Relaxed structures from a DFT study of Si substituting for Al at the Σ3 (112)[1-10] symmetric tilt grain boundary in CsCl-type RuAl

They can include metastable forms and reference structures, such as a clean host or a free molecule. Learned potentials proposed many of the starting structures, and made any amorphous part.

A slab (Al87Ru88Si, net moment 8.2 μB), relaxed in r2SCAN with the first 24 atoms held:
176
Lattice="8.4373 5.1668 0 -8.4373 5.1668 0 0 0 38.54" pbc="T T F"
Al -1.054 2.571 17.3
Al 3.165 2.571 17.3
Al -1.054 7.738 17.3
Al 3.165 7.738 17.3
Ru -5.272 5.135 17.399
Ru -1.054 5.135 17.399
Ru 3.165 5.136 17.399
Ru 7.383 5.135 17.399
Al 1.055 0.956 18.665
Ru -3.163 3.521 18.657
Ru 1.055 3.522 18.657
Ru 5.274 3.521 18.657
Al -3.163 6.123 18.665
Al 1.055 6.123 18.665
Al 5.274 6.123 18.665
Ru 1.055 8.688 18.657
Ru -5.272 5.139 19.915
Ru -1.054 5.139 19.915
Ru 3.165 5.139 19.915
Ru 7.383 5.139 19.915
Al -1.054 2.576 20.02
Al 3.165 2.576 20.02
Al -1.054 7.743 20.02
Al 3.165 7.743 20.02
Al -3.159 2.557 6.506
Al 1.05 2.563 6.526
Ru -7.394 5.139 6.525
Ru -3.147 5.139 6.523
Ru 1.21 5.179 6.535
Ru 5.121 5.179 6.536
Al -3.16 7.729 6.526
Al 1.048 7.724 6.506
Ru -1.061 3.526 7.55
Ru -1.05 8.693 7.55
Al -1.108 0.923 7.623
Ru -5.274 3.451 7.564
Ru 3.163 3.554 7.59
Al -5.27 6.083 7.644
Al -0.998 6.09 7.624
Si 3.165 6.103 7.735
Ru 1.048 1.709 8.857
Al -3.169 4.291 8.885
Al 1.021 4.284 8.892
Al 5.308 4.284 8.893
Ru -3.154 6.877 8.857
Ru 1.094 6.883 8.863
Ru 5.237 6.883 8.863
Al 1.061 9.457 8.886
Al -1.059 2.61 10.02
Al 3.166 2.596 10.03
Ru 3.164 5.179 10.028
Al -1.047 7.777 10.021
Ru -5.273 5.179 10.065
Ru -1.056 5.188 10.063
Ru 7.384 5.189 10.063
Al 3.165 7.786 10.068
Al 1.057 0.857 11.296
Ru -3.158 3.438 11.286
Ru 1.057 3.436 11.282
Ru 5.271 3.436 11.283
Al -3.165 6.024 11.296
Al 1.06 6.02 11.293
Al 5.27 6.021 11.294
Ru 1.049 8.605 11.287
Ru -1.055 1.729 12.476
Al -5.273 4.311 12.495
Al -1.05 4.316 12.493
Al 3.164 4.312 12.493
Ru -5.272 6.893 12.479
Ru -1.052 6.896 12.476
Ru 3.164 6.889 12.485
Al -1.059 9.483 12.493
Al -3.164 2.566 13.732
Al 1.055 2.567 13.732
Ru -7.384 5.157 13.728
Ru -3.163 5.157 13.728
Ru 1.055 5.158 13.727
Ru 5.272 5.157 13.727
Al -3.162 7.734 13.732
Al 1.056 7.734 13.733
Al -1.057 0.874 14.908
Ru -5.273 3.449 14.922
Ru -1.055 3.449 14.921
Ru 3.164 3.448 14.921
Al -5.275 6.039 14.909
Al -1.055 6.041 14.908
Al 3.162 6.039 14.912
Ru -1.054 8.616 14.922
Al -3.164 4.267 16.141
Al 1.054 4.267 16.14
Al 5.273 4.267 16.14
Al 1.055 9.434 16.141
Ru 1.053 1.68 16.204
Ru -3.165 6.847 16.204
Ru 1.053 6.847 16.205
Ru 5.273 6.847 16.205
Ru 1.054 1.69 21.119
Ru -3.165 6.856 21.119
Ru 1.054 6.856 21.119
Ru 5.273 6.856 21.119
Al -3.164 4.277 21.177
Al 1.054 4.277 21.177
Al 5.273 4.277 21.177
Al 1.054 9.444 21.177
Al -1.056 0.877 22.4
Ru -5.273 3.457 22.395
Ru -1.055 3.457 22.395
Ru 3.164 3.457 22.395
Al -5.275 6.044 22.4
Al -1.056 6.043 22.4
Al 3.162 6.044 22.4
Ru -1.055 8.624 22.395
Al -3.164 2.584 23.592
Al 1.055 2.584 23.592
Ru -7.383 5.172 23.595
Ru -3.164 5.172 23.595
Ru 1.054 5.172 23.595
Ru 5.273 5.172 23.595
Al -3.164 7.75 23.592
Al 1.055 7.75 23.592
Ru -1.054 1.735 24.824
Al -5.273 4.318 24.824
Al -1.054 4.318 24.824
Al 3.164 4.318 24.824
Ru -5.272 6.902 24.824
Ru -1.054 6.902 24.824
Ru 3.165 6.902 24.824
Al -1.054 9.485 24.824
Al 1.056 0.861 26.032
Ru -3.163 3.443 26.049
Ru 1.056 3.443 26.049
Ru 5.274 3.443 26.049
Al -3.163 6.028 26.032
Al 1.056 6.027 26.032
Al 5.275 6.028 26.032
Ru 1.056 8.61 26.049
Al -1.053 2.589 27.251
Al 3.165 2.589 27.251
Ru -5.272 5.167 27.255
Ru -1.053 5.167 27.255
Ru 3.165 5.167 27.255
Ru 7.384 5.167 27.255
Al -1.053 7.756 27.251
Al 3.165 7.756 27.251
Ru 1.056 1.742 28.466
Al -3.162 4.338 28.51
Al 1.056 4.338 28.51
Al 5.275 4.338 28.51
Ru -3.163 6.909 28.466
Ru 1.056 6.909 28.467
Ru 5.274 6.909 28.467
Al 1.057 9.505 28.51
Al -1.054 0.859 29.638
Al -5.272 6.027 29.639
Al -1.054 6.025 29.638
Al 3.165 6.027 29.639
Ru -5.272 3.454 29.677
Ru -1.053 3.453 29.677
Ru 3.165 3.454 29.677
Ru -1.053 8.62 29.677
Al -3.163 2.675 30.885
Al 1.057 2.675 30.885
Al -3.163 7.842 30.885
Al 1.057 7.842 30.885
Ru -7.383 5.277 31.017
Ru -3.164 5.277 31.017
Ru 1.054 5.277 31.017
Ru 5.273 5.277 31.017
Ru -1.053 1.643 32.009
Al -5.274 4.206 32.041
Al -1.056 4.205 32.042
Al 3.163 4.206 32.041
Ru -5.272 6.811 32.01
Ru -1.053 6.81 32.009
Ru 3.166 6.811 32.01
Al -1.056 9.372 32.042
